Relaxed structures: amorphous Fe46Co38P16

A learned potential made each cell by melting and quenching, and DFT then relaxed it at 0 K.

A cell of the glass, with its volume free (38 Co, 46 Fe and 16 P atoms), relaxed in r2SCAN:
100
Lattice="10.4666 0 0 0 10.4666 0 0 0 10.4666" pbc="T T T"
Co 5.899 2.702 0
Co 5.381 0.296 0.096
Co 6.939 5.009 0.277
Co 10.417 3.114 0.367
Fe 4.207 4.343 0.365
P 0.771 5.206 0.499
P 8.13 3.036 0.642
Fe 3.11 0.078 0.757
Fe 7.861 7.311 0.806
Fe 10.339 7.353 0.81
P 2.721 8.306 1.243
Fe 5.245 8.517 1.2
Fe 0.82 9.65 1.331
Co 7.334 9.739 1.316
Fe 9.409 1.048 1.467
Co 2.188 3.811 1.568
Fe 9.108 4.957 1.699
Fe 4.171 2.052 1.782
Fe 5.312 6.162 1.778
Fe 6.767 1.453 1.899
Co 1.407 1.571 2.108
Fe 2.949 6.121 2.059
Fe 6.071 3.777 2.2
Fe 9.183 8.927 2.431
P 0.146 3.4 2.567
Fe 5.021 10.428 2.664
Co 0.712 5.561 2.75
Fe 7.376 5.755 2.926
Co 8.178 3.042 3.033
Fe 1.183 7.845 3.044
Fe 3.971 4.046 3.231
Fe 6.644 8.098 3.163
Fe 2.559 10.068 3.182
Co 3.994 8.078 3.271
P 0.206 10.461 3.402
Co 9.3 6.9 3.566
Fe 8.2 0.404 3.775
Co 3.261 1.81 4.084
Fe 10.201 1.995 4.131
Fe 5.636 1.995 4.197
Co 4.974 6.011 4.182
Fe 1.598 3.836 4.305
P 2.68 5.849 4.261
P 6.244 9.858 4.461
Fe 9.484 4.555 4.572
Fe 6.59 4.287 4.737
Fe 10.421 8.809 4.9
P 7.109 6.684 4.997
Co 2.384 8.337 5.032
Fe 4.098 10.205 5.113
Co 0.753 6.278 5.171
Co 8.049 2.499 5.253
Co 5.199 8.109 5.552
Co 1.566 0.246 5.687
Fe 4.06 3.916 5.806
P 2.172 2.396 5.938
Fe 9.481 0.55 5.97
Co 8.912 6.899 6.114
Fe 6.721 0.685 6.171
Co 3.411 6.552 6.193
Co 10.407 2.769 6.361
Co 4.171 1.481 6.623
Fe 5.85 5.702 6.675
Co 6.14 3.126 6.808
Co 8.353 4.466 6.818
P 9.265 8.909 6.784
Fe 1.887 4.574 6.861
Fe 0.869 7.802 7.036
P 10.271 5.571 7.085
Fe 7.053 8.238 7.054
Fe 3.036 9.233 7.142
P 8.225 2.086 7.368
Co 5.348 9.853 7.769
Fe 5.012 7.435 8.026
Fe 0.417 10.175 7.952
Co 8.088 10.275 8.016
Co 1.632 2.166 8.067
Co 3.841 5.234 8.19
P 2.749 7.203 8.231
Co 5.932 1.442 8.469
Fe 10.346 3.81 8.503
Co 4.026 2.931 8.603
Co 7.303 6.27 8.551
P 5.816 4.337 8.735
Fe 3.228 0.55 8.761
Co 9.679 1.539 8.934
Fe 9.326 7.85 8.857
Co 7.782 3.44 8.966
Fe 0.871 6.276 9.028
Co 2.082 4.211 9.519
Co 6.852 8.874 9.548
Fe 1.496 8.792 9.558
Fe 4.047 8.928 9.611
Fe 9.147 5.494 9.739
Co 0.999 0.808 10.123
Co 7.637 0.97 10.072
P 5.795 6.891 10.104
Fe 3.53 6.684 10.259
Co 9.38 9.689 10.271
P 2.624 2.283 10.438

A cell of the glass, with its volume free (38 Co, 46 Fe and 16 P atoms), relaxed in r2SCAN:
100
Lattice="10.4643 0 0 0 10.4643 0 0 0 10.4643" pbc="T T T"
Fe 1.738 0.165 0.048
Fe 6.775 1.451 0.058
Co 10.204 3.926 0.11
Fe 9.222 0.565 0.311
Fe 4.202 9.905 0.363
Fe 3.952 4.41 0.6
Co 7.398 7.217 0.744
P 0.438 8.921 0.691
Fe 6.792 9.663 0.74
Fe 4.8 7.344 0.797
P 0.802 1.953 1.001
P 7.972 3.277 0.984
Fe 2.34 6.794 1.222
Fe 6.291 5.252 1.588
P 0.391 5.626 1.646
Fe 3.129 1.849 1.711
Fe 1.856 3.96 1.748
Fe 5.719 2.928 1.949
Co 8.724 5.324 1.891
Fe 8.937 8.907 1.852
Co 5.341 0.64 2.153
Fe 9.803 2.944 2.33
Fe 7.978 1.162 2.372
P 4.789 8.999 2.4
Fe 10.432 0.149 2.538
Co 4.036 5.477 2.671
Co 2.772 10.216 2.912
Co 5.911 7.22 2.977
P 8.037 7.155 3.029
Fe 1.058 8.266 2.969
Fe 7.033 9.509 3.229
Co 1.294 1.841 3.369
Fe 7.755 3.653 3.373
Fe 1.72 5.769 3.465
Co 3.443 7.706 3.576
P 4.426 1.903 3.702
Co 2.878 3.508 3.982
Fe 9.835 5.886 3.987
P 0.527 3.858 4.127
Fe 5.253 4.106 4.124
Co 6.682 1.612 4.273
Co 9.439 8.372 4.296
Co 9.41 1.861 4.405
Co 4.918 10.05 4.487
Fe 7.358 5.722 4.672
P 5.226 6.41 4.833
Fe 0.688 10.34 4.892
P 2.784 9.282 4.984
Fe 8.422 10.369 4.995
Fe 2.831 1.164 5.195
Co 3.254 5.685 5.183
Co 6.827 8.224 5.22
Fe 1.37 7.414 5.35
P 6.907 3.613 5.602
Fe 9.181 4.154 5.723
Fe 0.876 2.437 5.791
Fe 5.022 2.099 5.99
Co 4.183 7.881 6.023
Fe 0.904 5.158 6.158
Co 9.03 6.619 6.288
Fe 3.085 3.642 6.36
Co 6.517 0.284 6.452
P 10.269 8.869 6.463
Fe 7.992 2.004 6.621
Co 5.221 4.692 6.696
Fe 3.992 10.282 6.777
Co 9.808 0.582 6.901
Co 6.403 6.764 7.135
P 5.79 8.882 7.135
Co 2.01 8.819 7.182
Fe 8.2 8.874 7.253
Fe 2.817 6.241 7.435
Fe 1.608 0.937 7.511
P 9.913 2.891 7.512
Fe 7.465 4.587 7.674
Fe 0.38 7.03 7.898
Fe 3.719 1.908 8.034
Co 1.499 3.579 8.021
Co 6.068 2.351 8.139
Co 9.822 4.975 8.297
Fe 8.24 6.824 8.616
Co 4.203 8.151 8.56
Co 7.933 0.364 8.681
Co 3.915 4.195 8.68
Co 0.134 9.66 8.795
P 3.05 10.076 8.822
Co 5.441 0.112 8.85
Co 0.118 1.685 9.207
Co 8.384 2.827 9.161
Fe 6.485 8.437 9.255
Fe 5.851 5.983 9.351
Fe 1.97 8.062 9.607
Fe 1.521 5.271 9.72
P 3.554 6.326 9.67
Co 8.798 8.803 9.862
Co 2.27 2.779 10.002
Co 6.14 3.773 9.997
Co 8.085 5.109 10.074
Co 4.509 1.999 10.305
Fe 10.062 6.808 10.34

A cell of the glass, with its volume free (38 Co, 46 Fe and 16 P atoms), relaxed in r2SCAN:
100
Lattice="10.45 0 0 0 10.45 0 0 0 10.45" pbc="T T T"
Co 7.068 4.801 0.099
Fe 4.176 0.798 0.152
Fe 8.162 0.639 0.346
Co 2.899 4.72 0.323
Co 2.502 7.294 0.548
Fe 10.24 6.806 0.701
Co 4.909 3.076 0.908
P 0.721 4.513 0.916
P 2.4 9.828 0.955
Fe 10.102 2.317 1.218
P 4.357 6.277 1.31
Fe 2.497 2.405 1.358
Co 4.532 8.937 1.373
Co 6.026 0.781 1.484
Fe 7.918 6.928 1.627
Fe 7.019 9.168 1.562
Fe 7.294 2.777 1.799
Fe 9.51 9.173 1.767
Fe 8.925 4.717 2.116
Fe 6.085 4.967 2.204
Co 1.412 5.909 2.349
Fe 1.291 8.417 2.318
Co 3.642 4.412 2.648
Fe 0.994 0.613 2.732
Fe 3.483 0.234 2.762
Co 8.959 0.726 2.826
Co 0.907 3.521 2.912
Fe 5.872 7.455 2.858
Co 4.868 2.224 3.072
Co 3.33 7.135 3.122
Co 9.742 7.17 3.08
P 7.033 1.583 3.61
Co 5.918 10.096 3.597
Fe 9.106 3.021 3.8
Co 7.756 5.954 3.943
Fe 7.839 8.592 3.879
Fe 2.619 2.354 4.057
Co 6.79 3.748 4.069
Co 10.297 5.21 4.25
Fe 2.448 9.108 4.27
Fe 10.229 9.348 4.311
Fe 4.97 5.836 4.373
P 1.247 7.031 4.362
Co 2.362 5.029 4.533
P 10.155 1.286 4.809
Co 4.806 8.372 4.798
P 4.072 0.223 4.948
Fe 4.525 3.588 5.037
Co 8.067 0.491 5.252
Fe 5.716 1.565 5.387
Fe 1.678 0.522 5.548
Co 0.643 3.251 5.453
Fe 9.438 7.073 5.605
Co 3.148 7.145 5.735
Fe 8.713 4.554 5.832
Fe 6.68 7.043 5.801
P 6.384 4.699 5.989
Fe 1.083 8.434 6.217
P 8.378 8.955 6.207
P 2.639 3.755 6.293
Co 6.185 9.603 6.25
Fe 3.588 1.764 6.583
Co 0.962 5.752 6.573
Co 9.145 2.303 6.666
Co 3.431 9.52 6.712
Fe 10.051 0.063 6.842
Fe 4.281 5.499 6.837
P 7.039 1.728 7.112
Co 5.381 3.23 7.447
Fe 1.358 2.006 7.555
Fe 4.987 7.944 7.625
P 10.331 3.972 7.662
Co 9.159 5.86 7.78
Co 5.276 0.532 7.966
Co 2.336 7.454 7.999
Fe 7.768 3.761 8.147
Fe 6.432 5.799 8.093
Fe 7.387 8.023 8.074
Fe 9.988 8.057 8.089
Co 1.39 9.83 8.071
Fe 7.939 10.394 8.147
Co 2.641 4.692 8.262
P 3.093 0.6 8.44
Fe 9.67 1.973 8.961
Co 3.557 2.622 9.204
Co 1.013 6.019 9.214
Fe 3.998 6.412 9.336
P 9.93 10.246 9.347
Co 5.093 4.398 9.437
Fe 3.671 9.03 9.421
Fe 6.287 2 9.591
Fe 1.208 3.287 9.582
P 8.25 6.479 9.67
Co 6.142 9.72 9.804
Fe 9.556 4.578 9.86
Co 1.398 0.926 10.137
Fe 0.897 8.65 10.07
Co 8.543 8.647 10.127
P 8.219 2.947 10.334
Fe 6.02 7.316 10.34

A cell of the glass, with its volume free (38 Co, 46 Fe and 16 P atoms), relaxed in r2SCAN:
100
Lattice="10.4724 0 0 0 10.4724 0 0 0 10.4724" pbc="T T T"
Fe 0.33 10.228 0.017
Fe 4.75 0.594 0.345
Fe 8.061 5.49 0.323
Co 5.737 6.391 0.253
Co 2.254 1.148 0.408
Fe 4.017 2.822 0.844
Fe 6.067 4.087 0.858
Co 6.92 1.838 0.959
Co 1.236 5.922 1.126
Co 1.654 8.616 1.146
Co 0.423 2.308 1.193
Fe 7.605 7.721 1.159
P 2.171 3.999 1.549
Co 3.987 5.464 1.492
Co 6.486 9.844 1.48
Fe 4.324 8.475 1.577
Fe 8.745 3.327 1.683
Co 9.011 0.653 1.834
Fe 9.697 8.86 1.883
Fe 9.363 5.96 2.204
Co 0.995 0.203 2.327
Co 3.448 0.202 2.275
P 2.654 7.068 2.362
Co 6.656 5.838 2.54
Fe 5.401 1.536 2.763
Fe 0.329 4.128 2.912
Fe 2.417 2.313 2.95
P 6.253 8.15 2.95
Co 4.865 3.958 3.095
P 7.627 1.97 3.214
Co 0.581 7.322 3.197
Fe 7.572 10.171 3.644
Fe 10.193 1.848 3.666
Fe 2.375 5.183 3.65
Fe 4.513 6.73 3.728
Fe 8.474 7.945 3.74
Fe 2.47 8.965 3.698
Co 4.959 9.729 3.966
Co 8.587 3.757 4.075
Fe 10.147 9.976 4.194
P 8.295 5.818 4.299
Fe 1.83 0.612 4.594
Fe 4.012 1.632 4.655
Fe 6.182 2.925 4.841
Co 6.241 5.378 4.949
Co 10.449 5.34 5.093
Fe 1.593 3.096 5.231
Co 3.99 4.023 5.18
P 10.318 7.905 5.203
Fe 6.352 8.09 5.211
Co 1.998 7.159 5.349
Co 8.298 1.476 5.387
P 3.906 8.284 5.44
Fe 6.126 0.298 5.807
P 9.891 3.17 5.778
P 2.063 5.136 6.03
Fe 8.57 9.51 5.994
Fe 4.234 6.174 6.2
Fe 8.473 6.997 6.245
Fe 3.689 10.271 6.269
Co 0.115 1.134 6.425
Fe 1.272 9.35 6.374
Fe 8.026 4.421 6.462
P 2.411 1.58 6.77
Co 4.697 2.022 6.887
P 6.877 2.351 6.994
Fe 5.486 4.216 7.122
P 6.542 6.306 7.058
Fe 0.388 6.882 7.22
Fe 3.036 3.702 7.522
Fe 6.588 8.834 7.489
Co 0.527 4.311 7.616
Fe 3.514 8.404 7.848
Fe 7.832 0.475 7.859
Fe 9.063 2.78 7.946
Co 2.616 6.057 8.013
Co 9.334 8.558 8.162
Co 4.99 0.026 8.32
Co 1.843 0.1 8.321
P 10.039 0.236 8.352
Fe 9.116 5.655 8.415
Co 5.005 6.651 8.526
Co 6.793 4.882 8.905
Co 3.507 1.949 9.026
Fe 0.919 2.213 9.048
Co 1.356 8.215 9.006
Co 5.935 2.387 9.124
Fe 7.499 7.302 9.112
P 0.928 5.953 9.373
Co 4.432 4.493 9.476
P 6.747 0.33 9.813
Co 2.149 4.109 9.846
Fe 5.522 8.63 9.875
Co 9.122 1.506 10.028
P 7.921 3.336 9.99
Co 3.117 9.58 10.05
Fe 3.25 6.997 10.165
Co 8.409 9.46 10.176
Fe 10.167 4.269 10.39
Fe 9.843 7.329 10.364
